Relaxed point defects in Sr3Sc2O5Te (P4/mmm)

Each is one defect in a periodic cell, named by the atoms that it adds and removes. Nearby atoms may have rearranged, and its site needn't be the most stable one. Unless it was free, the lattice is the bulk crystal's, which may come from another functional.

Sc in place of one Te atom (O40Sc17Sr24Te7, charge +1, atomic moments summing to 1.2 μB), relaxed in r2SCAN:
88
Lattice="-8.2586 -8.2586 0 8.2586 -8.2586 0 0 -8.2586 11.1786" pbc="T T T"
O -1.682 -14.41 0.012
O -2.414 -10.379 0.004
O -5.911 -10.195 0.012
Sr 4.154 -8.269 0.026
O 1.754 -6.285 0.035
Sr 0.062 -4.195 0.032
Sr 4.071 -4.089 0.002
Sr 0.001 -8.214 0.071
Sc 2.036 -14.468 1.939
Sc -2.016 -14.439 1.95
Sc 6.14 -10.353 1.921
Sc -2.107 -10.331 1.936
Sc 2.088 -10.296 1.938
O -4.122 -6.201 1.933
Sc -2.034 -6.18 1.936
O 2.05 -12.373 2.041
Sc -6.168 -10.298 1.958
O -0.01 -10.289 2.031
Sc 2.043 -6.205 1.983
O -0.017 -2.092 2.02
O -2.053 -8.257 2.148
O 6.16 -8.267 2.125
O 4.143 -6.191 2.069
O -2.073 -12.385 2.231
O -2.068 -4.135 2.237
O 2.065 -4.121 2.164
O -6.206 -8.256 2.287
O 2.061 -8.253 2.305
O 0.011 -14.455 2.43
O -4.135 -10.331 2.367
O 4.115 -10.316 2.355
O -0.001 -6.189 2.394
Sr -0.103 -16.638 3.596
Sr 4.127 -12.399 3.635
Sr -0.032 -12.292 3.62
Sr -4.081 -8.254 3.644
Sr -4.119 -12.395 3.688
Sr -0.02 -8.274 3.71
Sr 4.148 -8.253 3.699
Sr -0.01 -4.101 3.694
Te 2.017 -18.357 5.585
Sc 1.803 -14.587 5.553
Te -1.816 -14.482 5.593
Te 6.029 -14.457 5.576
Te -6.154 -14.427 5.588
Te 2.041 -10.494 5.584
Te -2.073 -10.32 5.591
Te 6.173 -10.336 5.592
Sr -0.011 -20.615 7.482
Sr -4.112 -16.51 7.479
Sr 4.167 -16.508 7.535
Sr -4.122 -12.394 7.488
Sr 4.123 -12.405 7.539
Sr -0.022 -8.281 7.465
Sr -0.085 -16.614 7.597
Sr -0.017 -12.315 7.567
O -0.002 -22.709 8.766
O -4.143 -18.576 8.822
O 4.123 -18.593 8.812
O -0.002 -14.455 8.806
O -2.065 -20.652 8.946
O -6.203 -16.513 8.877
O 2.054 -16.519 8.916
O -2.078 -12.384 8.942
O 2.059 -20.639 9.016
O 6.209 -16.515 9.033
O -2.1 -16.523 9.051
O -4.126 -14.45 9.099
O 2.056 -12.373 9.144
O -0.009 -10.297 9.143
O -0.016 -18.604 9.154
Sc 2.093 -18.557 9.225
Sc -6.223 -14.464 9.193
Sc 2.039 -14.471 9.234
O 4.144 -14.46 9.247
Sc -2.028 -14.436 9.234
Sc -2.105 -10.333 9.238
Sc 2.091 -10.298 9.242
Sc -2.116 -18.607 9.252
Sc 6.232 -14.439 9.253
O 1.745 -22.802 11.144
Sr 0.064 -20.697 11.145
Sr 0.001 -8.229 11.103
Sr 4.074 -20.608 11.171
O 5.844 -18.642 11.17
O 2.346 -18.457 11.172
Sr -4.103 -16.526 11.152
O -1.718 -14.404 11.175

Sc in place of one Te atom (O40Sc17Sr24Te7, charge +3), relaxed in r2SCAN:
88
Lattice="-8.2586 -8.2586 0 8.2586 -8.2586 0 0 -8.2586 11.1786" pbc="T T T"
O 2.188 -10.637 0.025
O 5.896 -10.377 0
O -2.371 -10.349 0
O -2.391 -6.177 0.025
Sr -4.083 -4.124 0.05
Sr 4.204 -8.266 0.055
O 2.229 -5.942 0.076
Sr 0.17 -4.14 0.077
Sr 0.13 -8.164 0.186
Sc -2.115 -14.43 1.896
O -0.024 -14.446 1.947
Sc 2.09 -14.43 1.888
Sc -6.156 -10.354 1.904
Sc 6.151 -10.352 1.924
Sc -2.097 -10.334 1.921
O -6.202 -8.268 1.932
Sc 2.095 -10.365 1.967
Sc -2.102 -6.176 1.961
Sc 2.13 -6.145 2.038
O -0.008 -10.292 2.08
O 2.06 -8.259 2.102
O 6.103 -8.262 2.13
O 0.001 -6.191 2.103
O -0.011 -2.134 2.057
O -2.111 -12.386 2.23
O -2.043 -8.257 2.163
O -2.089 -4.136 2.243
O 2.054 -12.406 2.349
O -4.143 -10.328 2.32
O 4.115 -10.333 2.319
O -4.153 -6.185 2.348
O 2.049 -4.107 2.431
O 4.142 -6.19 2.463
Sr -0.072 -16.583 3.336
Sr -0.057 -12.303 3.547
Sr -4.049 -8.281 3.59
Sr -4.11 -12.351 3.73
Sr 4.159 -12.354 3.709
Sr -0.014 -8.271 3.664
Sr 4.129 -8.301 3.708
Sr -0.053 -4.12 3.681
Te -2.016 -18.533 5.59
Te 1.949 -17.835 5.583
Sc 1.598 -14.89 5.588
Te -1.306 -14.548 5.592
Te 6.016 -14.492 5.587
Te -6.202 -14.441 5.591
Te 1.997 -10.524 5.587
Te -2.085 -10.343 5.588
Sr -0.06 -20.639 7.5
Sr -4.13 -16.556 7.473
Sr -4.109 -12.357 7.451
Sr 4.161 -12.349 7.47
Sr -0.019 -8.27 7.517
Sr 4.215 -16.549 7.585
Sr -0.05 -12.302 7.629
Sr -0.066 -16.583 7.842
O 2.043 -20.624 8.744
O -4.119 -14.449 8.735
O 4.105 -14.448 8.804
O 2.058 -12.404 8.831
O -2.094 -20.649 8.949
O -4.145 -18.587 8.859
O 4.116 -18.594 8.859
O -2.105 -12.389 8.935
O -2.153 -16.516 9.04
O 6.214 -16.519 9.025
O -0.009 -22.706 9.08
O -0.011 -18.65 9.125
O -6.205 -16.514 9.075
Sc -6.137 -14.401 9.142
O -0.008 -10.294 9.095
O 2.062 -16.527 9.248
O -0.016 -14.447 9.231
Sc 6.146 -14.435 9.223
Sc 2.095 -10.362 9.21
Sc -2.107 -18.603 9.257
Sc 2.104 -18.613 9.274
Sc -2.107 -14.428 9.278
Sc 2.098 -14.429 9.292
Sc -2.095 -10.34 9.258
Sr -8.127 -16.431 10.993
O 2.214 -22.457 11.105
Sr 0.176 -20.656 11.1
Sr -4.083 -20.629 11.137
Sr -4.05 -16.514 11.125
O 5.83 -14.439 11.154
O 2.182 -10.628 11.153

Sc in place of one Te atom (O40Sc17Sr24Te7, charge +5), relaxed in r2SCAN:
88
Lattice="-8.2586 -8.2586 0 8.2586 -8.2586 0 0 -8.2586 11.1786" pbc="T T T"
O 1.506 -14.584 0.044
Sr 3.905 -12.278 0.011
O -2.281 -10.427 0.013
O -6.095 -10.103 0.031
Sr 4.11 -8.385 -0.001
O -1.595 -14.389 0.074
Sr -0.016 -8.303 0.135
Sr 0.046 -4.069 0.068
O 1.918 -12.374 1.847
O -4.135 -6.275 1.772
Sc 2.171 -14.466 1.932
Sc -2.25 -14.437 1.895
Sc 6.081 -10.44 1.901
Sc 2.029 -10.272 1.921
Sc -2.022 -6.181 1.861
Sc 1.936 -6.185 1.909
O 4.065 -6.141 1.944
Sc -2.082 -10.352 1.965
Sc -6.244 -10.281 1.97
O -0.029 -10.251 2.137
O -2.07 -8.267 2.106
O 6.174 -8.242 2.099
O 2.022 -4.096 2.141
O -0.086 -2.18 2.068
O -4.168 -10.322 2.244
O -1.945 -12.466 2.319
O 4.064 -10.331 2.27
O 2.033 -8.224 2.258
O -2.165 -4.177 2.299
O -6.41 -8.212 2.359
O -0.051 -6.186 2.438
Sr -0.238 -16.873 3.596
Sr -4.171 -12.357 3.641
Sr -4.065 -8.255 3.575
Sr 4.027 -12.412 3.688
Sr 0.105 -12.198 3.689
Sr 4.064 -8.283 3.674
Sr -0.052 -8.244 3.74
Sr -0.08 -4.156 3.724
O 2.029 -14.01 4.014
Sc 1.543 -14.99 5.527
Te -1.454 -14.52 5.484
Te 2.031 -18.102 5.594
Te 5.889 -14.488 5.61
Te -6.097 -14.341 5.58
Te -2.146 -10.384 5.583
Te 6.09 -10.369 5.634
Te 2.06 -10.339 5.595
O 1.828 -14.183 7.205
Sr -0.072 -8.259 7.443
Sr -0.083 -20.667 7.471
Sr -4.202 -16.536 7.496
Sr -4.195 -12.377 7.517
Sr 4.015 -12.426 7.538
Sr 0.094 -12.234 7.457
Sr -0.155 -16.75 7.601
Sr 4.169 -16.518 7.619
O -0.069 -22.717 8.748
O -1.965 -12.502 8.77
O -2.168 -20.676 8.945
O -4.192 -18.568 8.934
O 4.079 -18.614 8.889
O -6.247 -16.49 8.876
O -2.072 -16.451 9.014
O 1.892 -16.489 8.974
O -0.045 -10.283 9.048
O 2.002 -20.642 9.059
O -0.075 -18.666 9.056
O 6.158 -16.55 9.117
Sc -2.153 -18.652 9.237
Sc 2.016 -18.56 9.216
Sc -2.104 -10.392 9.195
Sc -6.35 -14.472 9.293
Sc 2.168 -14.459 9.271
O -4.219 -14.412 9.286
Sc -2.274 -14.428 9.316
Sc 6.227 -14.447 9.323
O 1.957 -12.362 9.28
Sc 2.017 -10.261 9.254
O 4.125 -14.503 9.361
Sr 0.012 -20.6 11.117
O 5.935 -18.795 11.139
O -1.563 -14.372 11.115
Sr -0.077 -8.328 11.067
O 2.191 -18.411 11.154
Sr -4.138 -16.642 11.168
O 1.526 -14.522 11.161
Sr 3.981 -12.234 11.156

Sc in place of one Te atom (O40Sc17Sr24Te7, charge -1, atomic moments summing to 1.2 μB), loosely relaxed in r2SCAN:
88
Lattice="-8.2586 -8.2586 0 8.2586 -8.2586 0 0 -8.2586 11.1786" pbc="T T T"
O -1.689 -14.457 0.01
Sr 4.058 -12.393 0.028
O -5.897 -10.305 0.009
Sr -4.192 -8.244 0.044
O 1.792 -6.192 0.04
Sr 0.068 -16.446 0.064
Sr 0.077 -12.47 0.051
Sc -2.035 -14.454 1.946
Sc -6.171 -10.34 1.949
Sc -2.112 -10.315 1.931
Sc 2.086 -10.302 1.926
Sc 6.149 -10.325 1.93
O -4.11 -6.196 1.87
Sc -2.038 -6.198 1.933
Sc 2.051 -14.452 2.028
O 2.048 -12.352 1.991
O -0.013 -10.298 2.039
Sc 2.036 -6.194 1.981
O -0.013 -2.084 2.047
O -6.209 -8.29 2.06
O 4.133 -6.195 2.086
O -2.078 -12.384 2.192
O -2.083 -8.257 2.227
O 2.062 -8.253 2.243
O 6.188 -8.262 2.205
O -2.072 -4.132 2.202
O 2.061 -4.135 2.245
O -0.015 -14.455 2.326
O -4.142 -10.338 2.376
O 4.116 -10.307 2.365
O -0.007 -6.195 2.39
Sr 4.121 -12.395 3.635
Sr -0.018 -12.331 3.626
Sr -0.003 -16.57 3.661
Sr -4.117 -12.403 3.703
Sr -4.158 -8.253 3.675
Sr -0.022 -8.29 3.687
Sr 4.144 -8.25 3.697
Sr -0.022 -4.102 3.69
Te -2.058 -18.587 5.592
Te 2.052 -18.535 5.596
Te -1.93 -14.447 5.605
Te 6.006 -14.446 5.583
Sc 1.946 -14.334 5.599
Te 2.054 -10.503 5.593
Te -2.056 -10.323 5.593
Te 2.072 -6.226 5.583
Sr -0.02 -20.619 7.484
Sr 0.011 -16.554 7.52
Sr -4.12 -16.511 7.478
Sr 4.111 -16.507 7.505
Sr -4.126 -12.408 7.479
Sr 4.127 -12.397 7.54
Sr -0.027 -8.294 7.485
Sr -0.011 -12.34 7.558
O -0.009 -22.715 8.754
O -4.14 -18.568 8.813
O 4.116 -18.596 8.795
O -6.206 -16.517 8.927
O -0.014 -14.456 8.916
O 2.054 -20.655 8.954
O -2.067 -20.647 8.976
O -2.071 -16.519 8.953
O 6.179 -16.515 8.965
O -2.086 -12.39 8.982
O -0.009 -18.588 9.116
O 2.063 -16.541 9.124
O -4.14 -14.46 9.105
O -0.015 -10.309 9.14
Sc -2.104 -18.578 9.243
Sc 2.088 -18.594 9.224
Sc -6.238 -14.461 9.201
Sc -2.048 -14.458 9.227
Sc 2.065 -14.444 9.155
O 2.064 -12.349 9.167
Sc -2.115 -10.322 9.243
Sc 2.088 -10.305 9.248
Sc 6.238 -14.454 9.257
O 4.163 -14.446 9.319
O 1.766 -22.731 11.141
Sr 4.065 -16.514 11.127
Sr 0.07 -16.409 11.11
Sr 0.058 -12.499 11.13
Sr 4.068 -12.379 11.142
O -2.416 -18.565 11.176
O 2.359 -18.56 11.166
O 5.835 -18.581 11.176
O -1.746 -14.468 11.171

Sc in place of one Te atom (O40Sc17Sr24Te7, charge -3, atomic moments summing to 1.8 μB), relaxed in r2SCAN:
88
Lattice="-8.2586 -8.2586 0 8.2586 -8.2586 0 0 -8.2586 11.1786" pbc="T T T"
Sr 0.215 -12.468 0.024
O -5.951 -10.286 0.015
O -2.467 -10.29 0
O 5.794 -10.328 0.002
O -2.459 -6.204 0.014
O 2.295 -6.211 0.03
Sr 4.098 -12.455 0.137
Sr -8.036 -8.18 0.068
Sr -4.168 -8.189 0.158
O -0.055 -14.44 1.725
Sc -2.116 -14.459 1.912
Sc -2.13 -10.307 1.926
Sc 2.114 -10.311 1.943
Sc 6.148 -10.325 1.926
Sc -2.089 -6.198 1.943
O 2.037 -12.352 1.996
Sc -6.148 -10.333 1.972
O -0.015 -10.278 2.014
O 0.013 -6.203 2.041
Sc 2.144 -6.206 1.975
O -0.006 -2.108 2.032
Sc 2.046 -14.437 2.107
O -6.226 -8.279 2.059
O -2.118 -12.378 2.18
O 2.07 -8.263 2.234
O 6.175 -8.267 2.217
O -2.103 -8.247 2.25
O -2.078 -4.139 2.221
O 2.075 -4.138 2.21
O -4.123 -6.191 2.255
O 4.121 -10.354 2.405
O -4.145 -10.281 2.427
O 4.136 -6.204 2.44
Sr -0.058 -12.325 3.58
Sr -0.013 -8.27 3.637
Sr -0.003 -4.136 3.638
Sr -0.005 -16.559 3.657
Sr -4.109 -12.382 3.741
Sr 4.157 -8.282 3.742
Sr 4.138 -12.441 3.75
Sr -4.182 -8.185 3.775
Te -1.836 -14.442 5.58
Sc 1.621 -14.254 5.603
Te 2.023 -10.482 5.584
Te -6.224 -10.355 5.589
Te 6.225 -10.359 5.586
Te -2.044 -10.29 5.586
Te 2.06 -6.251 5.581
Te -1.972 -6.199 5.595
Sr -4.099 -16.536 7.434
Sr 4.086 -16.455 7.406
Sr -4.105 -12.39 7.433
Sr 4.141 -12.435 7.437
Sr -0.007 -20.654 7.541
Sr 0 -16.576 7.517
Sr -0.013 -8.269 7.542
Sr -0.044 -12.317 7.595
O -4.123 -14.463 8.75
O -4.136 -18.604 8.778
O 4.117 -18.55 8.754
O -6.189 -16.517 8.931
O -2.079 -16.519 8.943
O 4.141 -14.455 8.912
O -2.075 -20.653 8.989
O 2.071 -20.659 8.951
O 6.16 -16.514 8.951
O -2.11 -12.385 8.972
O 0.01 -22.72 9.131
O 2.042 -16.542 9.134
Sc 2.05 -14.442 9.051
O -0.004 -18.627 9.156
Sc 2.114 -18.597 9.208
Sc -6.12 -14.462 9.197
Sc 6.167 -14.46 9.237
O 2.043 -12.349 9.205
O -0.013 -10.278 9.164
Sc 2.117 -10.305 9.238
Sc -2.109 -18.574 9.255
Sc -2.105 -14.459 9.268
Sc -2.126 -10.32 9.256
O -0.047 -14.44 9.478
Sr 4.094 -16.454 11.014
Sr 4.1 -12.452 11.039
Sr 0.249 -16.428 11.111
O -5.979 -14.466 11.145
O 2.311 -18.568 11.167
O 5.799 -14.471 11.164
Sr 0.246 -12.482 11.151

Sc in place of one Te atom (O40Sc17Sr24Te7, charge +2, atomic moments summing to 0.8 μB), loosely relaxed in r2SCAN:
88
Lattice="-8.2586 -8.2586 0 8.2586 -8.2586 0 0 -8.2586 11.1786" pbc="T T T"
Sr 4.068 -12.359 0.019
O -2.435 -10.413 0.006
O 2.371 -10.223 0.006
Sr 4.164 -8.284 0.047
O 1.781 -6.257 0.049
O -1.746 -6.112 0.014
Sr -0.005 -8.194 0.141
Sr 0.053 -4.179 0.06
Sc 2.027 -14.471 1.919
Sc -2.021 -14.43 1.924
Sc 6.125 -10.369 1.92
Sc -6.16 -10.3 1.932
Sc -2.107 -10.338 1.931
O -0.007 -10.287 2.026
Sc 2.095 -10.301 1.95
O -4.132 -6.198 2.006
Sc -2.042 -6.17 1.956
Sc 2.051 -6.196 2.004
O -0.02 -2.116 1.993
O 2.057 -12.381 2.086
O -2.04 -8.258 2.128
O 6.134 -8.269 2.084
O 4.147 -6.183 2.101
O -2.065 -12.386 2.248
O 2.066 -4.113 2.198
O -6.205 -8.258 2.255
O 2.062 -8.252 2.298
O -2.078 -4.136 2.276
O 0.006 -14.458 2.39
O -4.135 -10.326 2.371
O 4.113 -10.327 2.383
O 0 -6.186 2.391
Sr -0.131 -16.666 3.488
Sr -0.008 -12.281 3.594
Sr -4.057 -8.243 3.611
Sr -4.107 -12.386 3.677
Sr 4.104 -12.412 3.683
Sr -0.018 -8.275 3.719
Sr 4.148 -8.254 3.697
Sr -0.011 -4.098 3.698
Te 1.998 -18.118 5.589
Sc 1.547 -14.923 5.588
Te -1.607 -14.5 5.59
Te 6.07 -14.473 5.585
Te -6.116 -14.381 5.585
Te 2.025 -10.447 5.591
Te -2.085 -10.341 5.588
Te 6.184 -10.326 5.59
Sr -0.01 -20.611 7.479
Sr -4.113 -16.511 7.482
Sr -4.109 -12.382 7.5
Sr 4.11 -12.41 7.497
Sr -0.016 -8.276 7.457
Sr 4.211 -16.502 7.568
Sr -0.008 -12.285 7.588
Sr -0.131 -16.659 7.69
O 0.002 -22.703 8.771
O -4.143 -18.586 8.797
O 4.126 -18.582 8.808
O 0.005 -14.457 8.811
O -2.075 -20.649 8.909
O -6.199 -16.508 8.886
O 2.057 -16.51 8.913
O -2.068 -12.383 8.927
O 2.064 -20.624 8.983
O -2.128 -16.523 9.093
O 6.224 -16.515 9.054
O -4.117 -14.439 9.065
O 2.06 -12.382 9.09
O -0.017 -18.626 9.186
Sc 2.102 -18.551 9.244
O 4.135 -14.457 9.176
Sc -6.211 -14.449 9.176
Sc 6.226 -14.427 9.228
O -0.006 -10.291 9.153
Sc 2.097 -10.301 9.227
Sc -2.131 -18.621 9.26
Sc 2.035 -14.47 9.262
Sc -2.026 -14.426 9.254
Sc -2.104 -10.338 9.25
Sr 0 -8.202 11.036
O 1.776 -22.77 11.13
Sr 0.054 -20.685 11.121
Sr -4.097 -16.542 11.136
O -1.717 -22.634 11.167
O 5.822 -18.678 11.174
O -5.886 -18.489 11.172
Sr 4.069 -12.354 11.16

Sc in place of one Te atom (O40Sc17Sr24Te7, charge +4, atomic moments summing to 0.5 μB), loosely relaxed in r2SCAN:
88
Lattice="-8.2586 -8.2586 0 8.2586 -8.2586 0 0 -8.2586 11.1786" pbc="T T T"
O -2.388 -10.535 0.024
O 1.608 -6.107 0.004
Sr -0.053 -4.044 0.042
O -1.491 -14.39 0.084
Sr -0.063 -8.21 0.155
Sc -2.242 -14.429 1.883
Sc 2.19 -14.442 1.893
Sc -2.102 -10.386 1.95
Sc -6.206 -10.34 1.891
Sc 2.066 -10.307 1.909
Sc 6.115 -10.327 1.923
O -6.357 -8.244 1.944
Sc -2.03 -6.169 1.907
Sc 1.951 -6.159 1.949
O 4.072 -6.126 1.881
O -4.119 -6.2 1.996
O 1.957 -12.385 2.091
O -0.02 -10.28 2.062
O -2.074 -8.282 2.053
O -0.049 -2.135 2.052
O 2.045 -8.232 2.166
O 6.19 -8.19 2.193
O -2.12 -4.119 2.197
O -4.167 -10.326 2.315
O 4.09 -10.302 2.338
O 2.021 -4.113 2.304
O -1.95 -12.473 2.353
O -0.046 -6.204 2.421
Sr -0.072 -16.702 3.513
Sr -4.093 -8.244 3.564
Sr -4.148 -12.361 3.674
Sr 4.086 -12.386 3.651
Sr 0.059 -12.228 3.711
Sr -0.04 -8.281 3.707
Sr 4.088 -8.272 3.691
Sr -0.068 -4.108 3.709
O 1.562 -14.48 3.955
Te -1.63 -14.522 5.506
Te 5.979 -14.482 5.522
Te 1.993 -17.965 5.61
Te -6.109 -14.39 5.561
Te 2.047 -10.427 5.611
Te -2.128 -10.325 5.559
Te 6.162 -10.321 5.572
Sc 1.363 -14.956 5.73
Sr -0.037 -20.664 7.446
Sr -0.022 -8.242 7.435
Sr -4.126 -16.513 7.512
Sr -4.095 -12.379 7.482
Sr 4.126 -12.427 7.486
Sr -0.065 -12.231 7.54
Sr 4.22 -16.454 7.596
Sr -0.213 -16.756 7.708
O 0.012 -14.486 8.518
O 0.007 -22.716 8.761
O 4.123 -18.56 8.837
O -2.092 -20.697 8.899
O 2.075 -20.62 8.859
O -4.149 -18.601 8.86
O 2.045 -12.399 8.926
O -6.187 -16.507 9.004
O 2.024 -16.503 8.954
O 6.227 -16.486 9.023
O -4.094 -14.422 9.048
O -2.059 -12.368 8.972
O -0.017 -10.271 9.09
O -0.034 -18.684 9.158
Sc 2.082 -18.572 9.185
O -2.131 -16.553 9.156
Sc -6.206 -14.416 9.191
Sc -2.013 -14.43 9.224
Sc 1.971 -14.448 9.248
Sc -2.102 -10.288 9.231
Sc 2.069 -10.336 9.167
Sc -2.136 -18.688 9.274
O 4.12 -14.469 9.312
Sc 6.263 -14.438 9.334
Sr -8.119 -16.488 10.96
O 1.707 -22.605 11.139
Sr 0.099 -20.564 11.082
O -6.019 -18.707 11.129
O 2.308 -18.591 11.139
Sr -4.082 -16.685 11.082
Sr 4.019 -16.594 11.142
O -1.684 -14.359 11.149
Sr 3.95 -12.386 11.057
Sr -4.115 -12.307 11.09
O 5.877 -18.619 11.168

Sc in place of one Te atom (O40Sc17Sr24Te7, charge -2, atomic moments summing to 1.4 μB), relaxed in r2SCAN:
88
Lattice="-8.2586 -8.2586 0 8.2586 -8.2586 0 0 -8.2586 11.1786" pbc="T T T"
Sr 0.204 -12.467 0.019
O -5.969 -10.329 0.001
O -2.449 -10.304 0.001
O 5.809 -10.342 0
Sr -8.052 -8.179 0.025
O -2.471 -6.194 0.016
O 2.303 -6.199 0.037
Sr 4.104 -12.445 0.129
Sr -4.153 -8.203 0.133
O -0.052 -14.45 1.701
Sc -2.114 -14.453 1.905
Sc -2.117 -10.31 1.927
Sc 6.142 -10.336 1.927
Sc -2.091 -6.193 1.94
O 2.036 -12.366 2.044
Sc -6.147 -10.335 1.959
O -0.009 -10.279 2.036
Sc 2.112 -10.311 1.957
O 0.014 -6.194 2.033
Sc 2.148 -6.195 1.986
O -0.009 -2.107 2.038
Sc 2.045 -14.452 2.056
O -6.224 -8.279 2.058
O -2.102 -12.377 2.196
O 2.074 -8.257 2.239
O 6.159 -8.268 2.199
O -2.089 -8.246 2.236
O -2.087 -4.141 2.235
O 2.075 -4.132 2.233
O -4.13 -6.194 2.267
O 4.118 -10.362 2.405
O -4.141 -10.282 2.405
O 4.141 -6.194 2.448
Sr -0.039 -16.575 3.602
Sr -0.04 -12.33 3.595
Sr -0.011 -8.261 3.648
Sr -0.009 -4.128 3.647
Sr -4.1 -12.368 3.746
Sr 4.159 -8.279 3.747
Sr 4.118 -12.453 3.752
Sr -4.143 -8.193 3.754
Te 2.032 -18.504 5.591
Te -6.18 -14.456 5.593
Te -1.805 -14.448 5.587
Sc 1.564 -14.441 5.596
Te 2.027 -10.417 5.587
Te 6.22 -10.352 5.59
Te -2.038 -10.294 5.592
Te -1.955 -6.196 5.595
Sr -4.1 -16.534 7.432
Sr 4.119 -16.457 7.425
Sr -4.1 -12.374 7.433
Sr 4.121 -12.448 7.427
Sr -0.013 -20.642 7.539
Sr -0.013 -8.264 7.538
Sr -0.033 -16.572 7.569
Sr -0.033 -12.333 7.573
O -4.12 -14.454 8.743
O -4.14 -18.616 8.776
O 4.119 -18.548 8.773
O -6.189 -16.518 8.946
O 4.132 -14.454 8.9
O -2.088 -20.652 8.971
O 2.071 -20.647 8.955
O -2.095 -16.521 8.956
O 6.17 -16.513 8.968
O -2.096 -12.386 8.958
O 0.009 -22.712 9.142
O -0.009 -18.616 9.141
O 2.041 -16.536 9.105
Sc 2.053 -14.452 9.121
O 2.041 -12.368 9.117
O -0.009 -10.29 9.139
Sc 2.112 -18.591 9.218
Sc -6.117 -14.455 9.192
Sc 6.165 -14.454 9.238
Sc 2.113 -10.313 9.221
Sc -2.116 -18.581 9.253
Sc -2.109 -14.454 9.273
Sc -2.117 -10.325 9.253
O -0.046 -14.452 9.487
Sr 4.121 -16.473 11.048
Sr 4.121 -12.432 11.049
O -5.964 -14.459 11.141
O 2.29 -18.561 11.177
Sr 0.225 -16.439 11.156
O 5.79 -14.454 11.162
Sr 0.222 -12.467 11.158

Sc in place of one Te atom (O40Sc17Sr24Te7, charge -4, atomic moments summing to 2.2 μB), loosely relaxed in r2SCAN:
88
Lattice="-8.2586 -8.2586 0 8.2586 -8.2586 0 0 -8.2586 11.1786" pbc="T T T"
O -2.483 -10.312 0.001
O 2.318 -10.333 0.004
O 5.771 -10.336 0.003
O -2.455 -6.192 0.013
O 2.287 -6.2 0.031
Sr 0.242 -12.471 0.055
Sr -8.009 -8.184 0.052
Sr 4.088 -12.464 0.162
Sr -4.165 -8.184 0.165
O -0.049 -14.456 1.679
Sc -2.103 -14.454 1.914
Sc -2.12 -10.318 1.925
Sc 6.134 -10.329 1.927
Sc -2.094 -6.191 1.949
O 2.034 -12.358 2.015
Sc -6.146 -10.339 1.956
O -0.012 -10.271 2.003
Sc 2.114 -10.308 1.962
O -6.226 -8.292 2.026
O 0.013 -6.193 2.036
Sc 2.147 -6.194 1.976
O -0.015 -2.113 1.994
Sc 2.039 -14.454 2.125
O -2.088 -12.381 2.201
O 2.066 -8.252 2.223
O 6.173 -8.267 2.211
O -2.093 -8.249 2.221
O -4.126 -6.194 2.249
O -2.094 -4.137 2.228
O 2.066 -4.135 2.208
O 4.116 -10.35 2.421
O -4.141 -10.298 2.409
O 4.14 -6.193 2.438
Sr -0.002 -16.589 3.634
Sr -0.018 -12.308 3.643
Sr -0.018 -8.256 3.639
Sr -0.018 -4.126 3.638
Sr -4.098 -12.374 3.731
Sr 4.162 -8.269 3.736
Sr 4.085 -12.444 3.773
Sr -4.17 -8.213 3.762
Te -2.033 -18.604 5.599
Te 1.992 -18.593 5.601
Te -1.82 -14.461 5.591
Sc 1.653 -14.485 5.603
Te -6.17 -14.448 5.578
Te -2.043 -10.289 5.594
Te 1.983 -10.282 5.591
Te -1.974 -6.201 5.591
Sr -4.095 -16.524 7.435
Sr 4.104 -16.477 7.409
Sr -4.097 -12.382 7.44
Sr 4.099 -12.432 7.409
Sr -0.018 -20.648 7.538
Sr -0.003 -16.59 7.548
Sr -0.022 -12.301 7.539
Sr -0.021 -8.253 7.537
O -4.118 -14.455 8.747
O -4.14 -18.603 8.764
O 4.117 -18.563 8.767
O -6.192 -16.507 8.926
O 4.137 -14.451 8.912
O -2.088 -20.652 8.981
O 2.066 -20.658 8.95
O -2.086 -16.524 8.961
O 6.168 -16.513 8.981
Sc 2.045 -14.454 9.031
O -2.092 -12.384 8.968
O 0.009 -22.712 9.132
O -0.012 -18.631 9.178
Sc 2.116 -18.607 9.224
O 2.044 -16.556 9.178
Sc -6.117 -14.456 9.197
Sc 6.162 -14.454 9.236
O 2.043 -12.35 9.182
O -0.011 -10.269 9.179
Sc 2.116 -10.296 9.22
Sc -2.12 -18.581 9.258
Sc -2.097 -14.454 9.26
Sc -2.12 -10.326 9.259
O -0.045 -14.457 9.484
Sr 4.083 -16.447 11.011
Sr 4.086 -12.459 11.013
Sr 0.264 -16.42 11.133
O -5.964 -14.466 11.143
Sr 0.258 -12.49 11.126
O -5.939 -18.542 11.177
O 5.782 -14.454 11.166
